Relaxed structures: P4/mmm TiAlN2(001) [rock salt (100)] on Cmce Ga(111)

12 cells of TiAlN2(001) on 4 of Ga(111), with [100] along [1-10]; the film is strained by +1.3% and −0.2% in the plane and −0.1% along its normal. The learned potential PET-MAD placed the film on the substrate, for up to three pairs of terminations. DFT then relaxed up to 6 Å on each side of the interface, with the rest of the substrate held and the rest of the film rigid, and the same atoms of each slab alone.

The interface (36 Al, 64 Ga, 72 N and 36 Ti atoms), relaxed in r2SCAN+rVV10:
208
Lattice="-8.7833 0 0 -0.1473 -11.8116 0 0 0 35.84" pbc="T T F"
Ga -4.544 -7.238 6.673
Ga -0.152 -7.238 6.673
Ga -6.666 -1.332 6.673
Ga -2.275 -1.332 6.673
Ga -5.51 -9.687 6.891
Ga -1.118 -9.687 6.891
Ga -7.632 -3.781 6.891
Ga -3.24 -3.781 6.891
Ga -7.739 -10.848 7.04
Ga -3.348 -10.848 7.04
Ga -5.47 -4.942 7.04
Ga -1.078 -4.942 7.04
Ga -6.79 -7.57 7.797
Ga -2.398 -7.57 7.797
Ga -4.52 -1.665 7.797
Ga -0.129 -1.665 7.797
Ga -6.629 -9.768 9.359
Ga -2.237 -9.768 9.359
Ga -8.751 -3.862 9.359
Ga -4.36 -3.862 9.359
Ga -5.474 -6.222 9.627
Ga -1.083 -6.222 9.627
Ga -7.596 -0.316 9.627
Ga -3.205 -0.316 9.627
Ga -7.829 -7.503 10.234
Ga -3.437 -7.503 10.234
Ga -5.56 -1.597 10.234
Ga -1.168 -1.597 10.234
Ga -4.534 -9.94 10.674
Ga -0.142 -9.94 10.674
Ga -6.656 -4.034 10.674
Ga -2.264 -4.034 10.674
Ga -6.482 -6.263 12.237
Ga -2.057 -6.298 12.199
Ga -4.224 -0.403 12.172
Ga -8.559 -0.371 12.258
Ga -3.185 -8.689 12.631
Ga -0.901 -2.754 12.586
Ga -7.626 -8.64 12.664
Ga -5.345 -2.779 12.732
Ga -5.631 -10.028 13.086
Ga -1.159 -10.003 13.196
Ga -7.689 -4.1 13.233
Ga -3.284 -4.099 13.184
Ga -2.156 -0.519 13.523
Ga -8.823 -6.418 13.634
Ga -4.402 -6.45 13.589
Ga -6.524 -0.536 13.697
Ga -4.239 -8.896 14.932
Ga -1.89 -2.793 14.966
Ga -8.627 -8.779 15.069
Ga -6.279 -2.92 15.143
Ga -5.439 -11.117 15.931
Ga -2.936 -5.11 15.863
Ga -3.155 -0.563 15.853
Ga -5.03 -6.592 16.07
Ga -0.856 -6.542 16.069
Ga -2.127 -8.852 16.204
Ga -8.574 -3.038 16.206
Ga -7.416 -0.68 16.189
Ga -6.488 -8.77 16.288
Ga -4.129 -2.851 16.488
Ga -1.222 -11.269 16.649
Ga -7.374 -5.41 16.581
Ti -2.853 -6.88 18.291
Ti -5.751 -6.915 18.584
Ti -8.585 -1.017 18.584
Ti -2.781 -0.988 18.621
Ti -5.764 -0.949 18.64
Ti -5.815 -9.867 18.682
Ti -2.895 -9.784 18.668
Ti -8.766 -6.887 18.725
Ti -2.828 -3.989 18.689
Ti -8.688 -3.902 18.73
N -4.364 -11.296 18.848
Ti -8.719 -9.819 18.783
N -4.322 -8.37 18.835
N -7.232 -5.416 18.845
Ti -5.749 -3.915 18.756
N -1.372 -2.461 18.836
N -4.288 -2.429 18.841
N -7.31 -11.27 18.897
N -1.451 -11.323 18.866
N -7.313 -8.345 18.872
N -1.399 -8.332 18.917
N -4.3 -5.414 18.877
N -1.39 -5.392 18.877
N -7.165 -2.474 18.898
Al -7.306 -11.318 20.838
Al -4.37 -11.302 20.803
Al -1.454 -11.329 20.813
Al -7.245 -8.335 20.829
Al -4.319 -8.324 20.787
Al -1.453 -8.325 20.837
Al -4.288 -5.452 20.802
Al -7.23 -5.419 20.822
Al -1.418 -5.426 20.819
N -5.746 -3.936 20.849
Al -7.202 -2.433 20.837
Al -4.259 -2.433 20.818
Al -1.345 -2.437 20.802
N -8.76 -9.838 20.864
N -5.82 -9.815 20.862
N -2.889 -9.831 20.854
N -8.71 -6.858 20.88
N -5.787 -6.886 20.855
N -2.866 -6.88 20.893
N -8.678 -3.917 20.868
N -2.835 -3.915 20.857
N -8.643 -0.982 20.852
N -5.71 -0.964 20.85
N -2.788 -0.973 20.852
N -7.306 -11.306 22.946
N -4.378 -11.306 22.948
N -1.452 -11.306 22.948
Ti -8.753 -9.832 22.925
Ti -5.817 -9.824 22.919
Ti -2.9 -9.829 22.927
N -7.27 -8.351 22.95
Ti -8.714 -6.869 22.925
Ti -5.782 -6.88 22.934
Ti -2.867 -6.878 22.944
N -7.23 -5.399 22.949
Ti -8.682 -3.921 22.92
Ti -5.748 -3.925 22.92
Ti -2.824 -3.922 22.921
N -7.193 -2.446 22.948
N -4.27 -2.445 22.946
Ti -8.647 -0.975 22.93
Ti -5.711 -0.967 22.925
Ti -2.785 -0.971 22.928
N -4.34 -8.353 22.96
N -1.414 -8.352 22.954
N -4.307 -5.4 22.957
N -1.381 -5.399 22.954
N -1.343 -2.446 22.951
Al -7.307 -11.304 25.019
Al -4.379 -11.304 25.019
Al -1.452 -11.304 25.019
N -8.753 -9.828 25.019
N -5.825 -9.828 25.019
N -2.897 -9.828 25.019
Al -7.27 -8.351 25.019
Al -4.342 -8.351 25.019
Al -1.415 -8.351 25.019
N -8.716 -6.875 25.019
N -5.788 -6.875 25.019
N -2.86 -6.875 25.019
Al -7.233 -5.399 25.019
Al -4.306 -5.399 25.019
Al -1.378 -5.399 25.019
N -8.679 -3.922 25.019
N -5.751 -3.922 25.019
N -2.823 -3.922 25.019
Al -7.196 -2.446 25.019
Al -4.269 -2.446 25.019
Al -1.341 -2.446 25.019
N -8.642 -0.969 25.019
N -5.714 -0.969 25.019
N -2.786 -0.969 25.019
N -7.308 -11.305 27.088
N -4.38 -11.305 27.088
N -1.452 -11.305 27.088
Ti -8.753 -9.828 27.095
Ti -5.825 -9.828 27.095
Ti -2.897 -9.828 27.095
N -7.271 -8.352 27.088
N -4.343 -8.352 27.088
N -1.415 -8.352 27.088
Ti -8.716 -6.875 27.095
Ti -5.788 -6.875 27.095
Ti -2.861 -6.875 27.095
N -7.234 -5.399 27.088
N -4.306 -5.399 27.088
N -1.378 -5.399 27.088
Ti -8.679 -3.922 27.095
Ti -5.752 -3.922 27.095
Ti -2.824 -3.922 27.095
N -7.197 -2.446 27.088
N -4.269 -2.446 27.088
N -1.342 -2.446 27.088
Ti -8.643 -0.969 27.095
Ti -5.715 -0.969 27.095
Ti -2.787 -0.969 27.095
Al -7.307 -11.302 29.157
Al -4.38 -11.302 29.157
Al -1.452 -11.302 29.157
N -8.757 -9.828 29.244
N -5.83 -9.828 29.244
N -2.902 -9.828 29.244
Al -7.27 -8.349 29.157
Al -4.343 -8.349 29.157
Al -1.415 -8.349 29.157
N -8.721 -6.875 29.244
N -5.793 -6.875 29.244
N -2.865 -6.875 29.244
Al -7.234 -5.396 29.157
Al -4.306 -5.396 29.157
Al -1.378 -5.396 29.157
N -8.684 -3.922 29.244
N -5.756 -3.922 29.244
N -2.828 -3.922 29.244
Al -7.197 -2.443 29.157
Al -4.269 -2.443 29.157
Al -1.341 -2.443 29.157
N -8.647 -0.969 29.244
N -5.719 -0.969 29.244
N -2.791 -0.969 29.244

The strained slab of P4/mmm TiAlN2(001) [rock salt (100)] alone (36 Al, 72 N and 36 Ti atoms), relaxed in r2SCAN+rVV10:
144
Lattice="-8.7833 0 0 -0.1473 -11.8116 0 0 0 24" pbc="T T F"
N -7.3 -11.32 6.76
N -4.372 -11.32 6.76
N -1.445 -11.32 6.76
Ti -8.746 -9.844 6.805
Ti -5.818 -9.844 6.805
Ti -2.89 -9.843 6.805
N -7.263 -8.367 6.76
N -4.336 -8.367 6.76
N -1.408 -8.367 6.76
Ti -8.709 -6.891 6.805
Ti -5.782 -6.891 6.806
Ti -2.854 -6.891 6.805
N -7.227 -5.414 6.76
N -4.299 -5.414 6.76
N -1.371 -5.414 6.76
Ti -8.672 -3.937 6.805
Ti -5.745 -3.938 6.805
Ti -2.817 -3.938 6.805
N -7.19 -2.461 6.76
N -4.262 -2.461 6.76
N -1.334 -2.461 6.76
Ti -8.636 -0.985 6.805
Ti -5.708 -0.985 6.805
Ti -2.78 -0.985 6.805
Al -7.3 -11.32 8.83
Al -4.372 -11.319 8.83
Al -1.445 -11.32 8.83
N -8.746 -9.844 8.817
N -5.818 -9.843 8.817
N -2.89 -9.843 8.817
Al -7.263 -8.367 8.83
Al -4.335 -8.367 8.83
Al -1.408 -8.367 8.83
N -8.709 -6.891 8.817
N -5.781 -6.891 8.817
N -2.853 -6.891 8.817
Al -7.226 -5.414 8.83
Al -4.298 -5.414 8.83
Al -1.371 -5.414 8.83
N -8.673 -3.938 8.817
N -5.744 -3.937 8.817
N -2.816 -3.937 8.817
Al -7.19 -2.461 8.83
Al -4.261 -2.461 8.83
Al -1.334 -2.461 8.83
N -8.636 -0.985 8.817
N -5.707 -0.985 8.817
N -2.78 -0.985 8.817
N -7.3 -11.32 10.9
N -4.372 -11.32 10.9
N -1.444 -11.32 10.9
Ti -8.746 -9.844 10.906
Ti -5.818 -9.843 10.906
Ti -2.89 -9.843 10.906
N -7.263 -8.367 10.9
N -4.335 -8.367 10.9
N -1.408 -8.367 10.9
Ti -8.709 -6.891 10.906
Ti -5.781 -6.891 10.906
Ti -2.853 -6.891 10.906
N -7.226 -5.414 10.9
N -4.298 -5.414 10.9
N -1.371 -5.414 10.9
Ti -8.672 -3.938 10.906
Ti -5.744 -3.938 10.906
Ti -2.816 -3.938 10.906
N -7.189 -2.461 10.9
N -4.262 -2.461 10.9
N -1.334 -2.461 10.9
Ti -8.635 -0.985 10.906
Ti -5.707 -0.985 10.906
Ti -2.78 -0.985 10.906
Al -7.3 -11.32 12.985
Al -4.372 -11.32 12.985
Al -1.444 -11.32 12.985
N -8.745 -9.844 12.985
N -5.817 -9.844 12.985
N -2.89 -9.844 12.985
Al -7.263 -8.367 12.985
Al -4.335 -8.367 12.985
Al -1.407 -8.367 12.985
N -8.708 -6.891 12.985
N -5.781 -6.891 12.985
N -2.853 -6.891 12.985
Al -7.226 -5.414 12.985
Al -4.298 -5.414 12.985
Al -1.371 -5.414 12.985
N -8.672 -3.938 12.985
N -5.744 -3.938 12.985
N -2.816 -3.938 12.985
Al -7.189 -2.461 12.985
Al -4.262 -2.461 12.985
Al -1.334 -2.461 12.985
N -8.635 -0.985 12.985
N -5.707 -0.985 12.985
N -2.779 -0.985 12.985
N -7.3 -11.32 15.053
N -4.373 -11.32 15.053
N -1.445 -11.32 15.053
Ti -8.746 -9.844 15.061
Ti -5.818 -9.844 15.061
Ti -2.89 -9.844 15.061
N -7.264 -8.367 15.053
N -4.336 -8.367 15.053
N -1.408 -8.367 15.053
Ti -8.709 -6.891 15.061
Ti -5.781 -6.891 15.061
Ti -2.853 -6.891 15.061
N -7.227 -5.414 15.053
N -4.299 -5.414 15.053
N -1.371 -5.414 15.053
Ti -8.672 -3.938 15.061
Ti -5.744 -3.938 15.061
Ti -2.817 -3.938 15.061
N -7.19 -2.461 15.053
N -4.262 -2.461 15.053
N -1.334 -2.461 15.053
Ti -8.635 -0.985 15.061
Ti -5.708 -0.985 15.061
Ti -2.78 -0.985 15.061
Al -7.3 -11.317 17.122
Al -4.372 -11.317 17.122
Al -1.444 -11.317 17.122
Al -7.263 -8.364 17.122
Al -4.335 -8.364 17.122
Al -1.408 -8.364 17.122
Al -7.226 -5.412 17.122
Al -4.299 -5.412 17.122
Al -1.371 -5.412 17.122
Al -7.19 -2.459 17.122
Al -4.262 -2.459 17.122
Al -1.334 -2.459 17.122
N -8.75 -9.844 17.209
N -5.822 -9.844 17.209
N -2.895 -9.844 17.209
N -8.713 -6.891 17.209
N -5.786 -6.891 17.209
N -2.858 -6.891 17.209
N -8.677 -3.938 17.209
N -5.749 -3.938 17.209
N -2.821 -3.938 17.209
N -8.64 -0.985 17.209
N -5.712 -0.985 17.209
N -2.784 -0.985 17.209

The interface (36 Al, 64 Ga, 72 N and 36 Ti atoms), relaxed in r2SCAN+rVV10:
208
Lattice="-8.7833 0 0 -0.1473 -11.8116 0 0 0 35.84" pbc="T T F"
Ga -4.544 -7.238 6.75
Ga -0.152 -7.238 6.75
Ga -6.666 -1.332 6.75
Ga -2.275 -1.332 6.75
Ga -5.51 -9.687 6.968
Ga -1.118 -9.687 6.968
Ga -7.632 -3.781 6.968
Ga -3.24 -3.781 6.968
Ga -7.739 -10.848 7.117
Ga -3.348 -10.848 7.117
Ga -5.47 -4.942 7.117
Ga -1.078 -4.942 7.117
Ga -6.79 -7.57 7.874
Ga -2.398 -7.57 7.874
Ga -4.52 -1.665 7.874
Ga -0.129 -1.665 7.874
Ga -6.629 -9.768 9.437
Ga -2.237 -9.768 9.437
Ga -8.751 -3.862 9.437
Ga -4.36 -3.862 9.437
Ga -5.474 -6.222 9.704
Ga -1.083 -6.222 9.704
Ga -7.596 -0.316 9.704
Ga -3.205 -0.316 9.704
Ga -7.829 -7.503 10.312
Ga -3.437 -7.503 10.312
Ga -5.56 -1.597 10.312
Ga -1.168 -1.597 10.312
Ga -4.534 -9.94 10.751
Ga -0.142 -9.94 10.751
Ga -6.656 -4.034 10.751
Ga -2.264 -4.034 10.751
Ga -2.158 -6.253 12.234
Ga -8.582 -0.387 12.228
Ga -6.493 -6.288 12.254
Ga -4.271 -0.347 12.289
Ga -7.623 -8.652 12.706
Ga -5.328 -2.722 12.683
Ga -3.307 -8.646 12.8
Ga -0.997 -2.781 12.791
Ga -1.284 -10.031 13.111
Ga -7.729 -4.104 13.163
Ga -5.618 -9.984 13.268
Ga -3.325 -4.061 13.28
Ga -0.13 -6.471 13.646
Ga -2.189 -0.536 13.644
Ga -4.47 -6.373 13.687
Ga -6.609 -0.543 13.723
Ga -8.871 -8.757 14.971
Ga -6.454 -2.858 15.049
Ga -4.398 -8.595 15.239
Ga -1.992 -2.742 15.233
Ga -1.129 -11.094 15.735
Ga -7.746 -5.193 15.703
Ga -5.707 -11.024 15.897
Ga -3.379 -5.211 15.853
Ga -1.267 -6.55 16.024
Ga -7.71 -0.622 16.116
Ga -3.351 -0.452 16.066
Ga -6.812 -8.731 16.247
Ga -5.663 -6.413 16.258
Ga -4.367 -2.861 16.277
Ga -2.331 -8.97 16.534
Ga -8.659 -3.027 16.559
Al -4.18 -4.81 18.546
Al -7.165 -10.72 18.56
Al -1.233 -7.687 18.649
Al -1.319 -10.746 18.68
N -2.837 -9.278 18.747
Al -7.14 -7.778 18.697
N -8.631 -3.343 18.73
Al -7.062 -1.809 18.699
Al -4.141 -1.836 18.669
Al -4.286 -10.742 18.836
N -8.636 -9.278 18.797
N -8.582 -6.262 18.823
N -5.662 -6.305 18.788
N -2.763 -6.288 18.845
Al -7.129 -4.838 18.769
Al -1.299 -4.83 18.835
N -5.72 -3.38 18.794
N -2.678 -3.355 18.845
N -8.568 -0.394 18.846
N -5.592 -0.379 18.84
N -2.672 -0.389 18.807
N -5.654 -9.263 18.856
Al -4.23 -7.775 18.86
Al -1.268 -1.851 18.869
Ti -8.638 -9.268 20.832
Ti -5.628 -3.355 20.831
N -4.266 -10.729 20.924
N -1.35 -10.729 20.916
Ti -5.753 -9.275 20.87
Ti -2.742 -9.244 20.861
N -7.153 -7.774 20.903
N -4.232 -7.78 20.914
N -1.301 -7.772 20.895
Ti -8.606 -6.326 20.878
Ti -5.664 -6.262 20.875
Ti -2.759 -6.28 20.875
N -7.136 -4.821 20.898
N -1.262 -4.818 20.918
Ti -2.765 -3.371 20.869
Ti -8.554 -3.334 20.883
N -7.097 -1.87 20.899
N -4.162 -1.865 20.905
N -1.236 -1.87 20.921
Ti -5.628 -0.406 20.873
Ti -2.682 -0.388 20.895
Ti -8.513 -0.347 20.866
N -7.192 -10.728 20.961
N -4.202 -4.824 20.957
Al -7.202 -10.726 22.991
Al -4.271 -10.726 22.97
Al -1.338 -10.722 22.982
N -8.647 -9.246 22.993
N -5.71 -9.248 22.999
N -2.785 -9.249 22.982
Al -7.161 -7.778 22.973
Al -4.233 -7.779 22.965
Al -1.302 -7.779 22.977
N -8.603 -6.298 22.995
N -5.684 -6.3 22.991
N -2.747 -6.304 23
Al -7.123 -4.82 22.973
Al -4.203 -4.819 22.992
Al -1.271 -4.823 22.973
N -8.57 -3.347 22.983
N -5.652 -3.344 22.991
N -2.714 -3.343 22.998
Al -7.086 -1.87 22.976
Al -4.169 -1.874 22.979
Al -1.235 -1.868 22.968
N -8.537 -0.396 22.999
N -5.603 -0.4 23.002
N -2.679 -0.392 22.996
N -7.199 -10.728 25.078
N -4.271 -10.728 25.078
N -1.344 -10.728 25.078
Ti -8.645 -9.251 25.078
Ti -5.717 -9.251 25.078
Ti -2.789 -9.251 25.078
N -7.162 -7.775 25.078
N -4.234 -7.775 25.078
N -1.307 -7.775 25.078
Ti -8.608 -6.298 25.078
Ti -5.68 -6.298 25.078
Ti -2.752 -6.298 25.078
N -7.125 -4.822 25.078
N -4.198 -4.822 25.078
N -1.27 -4.822 25.078
Ti -8.571 -3.345 25.078
Ti -5.643 -3.345 25.078
Ti -2.715 -3.345 25.078
N -7.089 -1.869 25.078
N -4.161 -1.869 25.078
N -1.233 -1.869 25.078
Ti -8.534 -0.393 25.078
Ti -5.606 -0.393 25.078
Ti -2.679 -0.393 25.078
N -8.646 -9.252 27.15
N -5.718 -9.252 27.15
N -2.79 -9.252 27.15
N -8.609 -6.299 27.15
N -5.681 -6.299 27.15
N -2.753 -6.299 27.15
N -8.572 -3.346 27.15
N -5.644 -3.346 27.15
N -2.716 -3.346 27.15
N -8.535 -0.393 27.15
N -5.607 -0.393 27.15
N -2.679 -0.393 27.15
Al -7.198 -10.727 27.151
Al -4.27 -10.727 27.151
Al -1.343 -10.727 27.151
Al -7.161 -7.774 27.151
Al -4.234 -7.774 27.151
Al -1.306 -7.774 27.151
Al -7.125 -4.821 27.151
Al -4.197 -4.821 27.151
Al -1.269 -4.821 27.151
Al -7.088 -1.868 27.151
Al -4.16 -1.868 27.151
Al -1.232 -1.868 27.151
Ti -8.65 -9.252 29.15
Ti -5.722 -9.252 29.15
Ti -2.794 -9.252 29.15
Ti -8.613 -6.299 29.15
Ti -5.685 -6.299 29.15
Ti -2.757 -6.299 29.15
Ti -8.576 -3.346 29.15
Ti -5.648 -3.346 29.15
Ti -2.72 -3.346 29.15
Ti -8.539 -0.393 29.15
Ti -5.611 -0.393 29.15
Ti -2.684 -0.393 29.15
N -7.204 -10.727 29.196
N -4.276 -10.727 29.196
N -1.348 -10.727 29.196
N -7.167 -7.775 29.196
N -4.239 -7.775 29.196
N -1.312 -7.775 29.196
N -7.13 -4.822 29.196
N -4.202 -4.822 29.196
N -1.275 -4.822 29.196
N -7.093 -1.869 29.196
N -4.166 -1.869 29.196
N -1.238 -1.869 29.196

The strained slab of P4/mmm TiAlN2(001) [rock salt (100)] alone (36 Al, 72 N and 36 Ti atoms), relaxed in r2SCAN+rVV10:
144
Lattice="-8.7833 0 0 -0.1473 -11.8116 0 0 0 24" pbc="T T F"
N -8.657 -9.259 6.759
N -5.729 -9.259 6.759
N -2.801 -9.259 6.759
N -8.62 -6.306 6.759
N -5.692 -6.306 6.759
N -2.764 -6.306 6.759
N -8.583 -3.353 6.759
N -5.655 -3.353 6.759
N -2.727 -3.353 6.759
N -8.546 -0.4 6.759
N -5.618 -0.4 6.759
N -2.691 -0.4 6.759
Al -7.211 -10.735 6.87
Al -4.283 -10.735 6.87
Al -1.355 -10.735 6.87
Al -7.174 -7.782 6.87
Al -4.246 -7.782 6.87
Al -1.318 -7.782 6.87
Al -7.137 -4.83 6.87
Al -4.209 -4.83 6.87
Al -1.282 -4.83 6.87
Al -7.1 -1.877 6.87
Al -4.173 -1.877 6.87
Al -1.245 -1.877 6.87
N -7.211 -10.736 8.911
N -4.283 -10.736 8.911
N -1.355 -10.736 8.911
Ti -8.656 -9.259 8.913
Ti -5.729 -9.259 8.913
Ti -2.801 -9.259 8.913
N -7.174 -7.783 8.911
N -4.246 -7.783 8.911
N -1.319 -7.783 8.911
Ti -8.62 -6.306 8.913
Ti -5.692 -6.306 8.913
Ti -2.764 -6.306 8.913
N -7.137 -4.83 8.911
N -4.21 -4.83 8.911
N -1.282 -4.83 8.911
Ti -8.583 -3.353 8.913
Ti -5.655 -3.353 8.913
Ti -2.727 -3.353 8.913
N -7.101 -1.877 8.911
N -4.173 -1.877 8.911
N -1.245 -1.877 8.911
Ti -8.546 -0.4 8.913
Ti -5.618 -0.4 8.913
Ti -2.69 -0.4 8.913
Al -7.211 -10.736 11.002
Al -4.283 -10.736 11.002
Al -1.355 -10.736 11.002
N -8.656 -9.259 11.004
N -5.728 -9.259 11.004
N -2.801 -9.259 11.004
Al -7.174 -7.783 11.002
Al -4.246 -7.783 11.002
Al -1.318 -7.783 11.002
N -8.619 -6.306 11.004
N -5.692 -6.306 11.004
N -2.764 -6.306 11.004
Al -7.137 -4.83 11.002
Al -4.209 -4.83 11.002
Al -1.282 -4.83 11.002
N -8.582 -3.353 11.004
N -5.655 -3.353 11.004
N -2.727 -3.353 11.004
Al -7.1 -1.877 11.002
Al -4.173 -1.877 11.002
Al -1.245 -1.877 11.002
N -8.546 -0.4 11.004
N -5.618 -0.4 11.004
N -2.69 -0.4 11.004
N -7.211 -10.736 13.089
N -4.283 -10.736 13.089
N -1.355 -10.736 13.089
Ti -8.656 -9.259 13.089
Ti -5.728 -9.259 13.089
Ti -2.801 -9.259 13.089
N -7.174 -7.783 13.089
N -4.246 -7.783 13.089
N -1.318 -7.783 13.089
Ti -8.619 -6.306 13.089
Ti -5.691 -6.306 13.089
Ti -2.764 -6.306 13.089
N -7.137 -4.83 13.089
N -4.209 -4.83 13.089
N -1.281 -4.83 13.089
Ti -8.582 -3.353 13.089
Ti -5.655 -3.353 13.089
Ti -2.727 -3.353 13.089
N -7.1 -1.877 13.089
N -4.172 -1.877 13.089
N -1.245 -1.877 13.089
Ti -8.546 -0.4 13.089
Ti -5.618 -0.4 13.089
Ti -2.69 -0.4 13.089
Al -7.21 -10.735 15.161
Al -4.282 -10.735 15.161
Al -1.354 -10.735 15.161
N -8.657 -9.259 15.16
N -5.729 -9.259 15.16
N -2.801 -9.259 15.16
Al -7.173 -7.782 15.161
Al -4.245 -7.782 15.161
Al -1.317 -7.782 15.161
N -8.62 -6.307 15.16
N -5.692 -6.307 15.16
N -2.765 -6.307 15.16
Al -7.136 -4.829 15.161
Al -4.208 -4.829 15.161
Al -1.281 -4.829 15.161
N -8.583 -3.354 15.16
N -5.656 -3.354 15.16
N -2.728 -3.354 15.16
Al -7.099 -1.876 15.161
Al -4.171 -1.876 15.161
Al -1.244 -1.876 15.161
N -8.547 -0.401 15.16
N -5.619 -0.401 15.16
N -2.691 -0.401 15.16
N -7.215 -10.736 17.207
N -4.288 -10.736 17.207
N -1.36 -10.736 17.207
Ti -8.661 -9.26 17.16
Ti -5.733 -9.26 17.16
Ti -2.806 -9.26 17.16
N -7.179 -7.783 17.207
N -4.251 -7.783 17.207
N -1.323 -7.783 17.207
Ti -8.624 -6.307 17.16
Ti -5.697 -6.307 17.16
Ti -2.769 -6.307 17.16
N -7.142 -4.83 17.207
N -4.214 -4.83 17.207
N -1.286 -4.83 17.207
Ti -8.587 -3.354 17.16
Ti -5.66 -3.354 17.16
Ti -2.732 -3.354 17.16
N -7.105 -1.877 17.207
N -4.177 -1.877 17.207
N -1.249 -1.877 17.207
Ti -8.551 -0.401 17.16
Ti -5.623 -0.401 17.16
Ti -2.695 -0.401 17.16
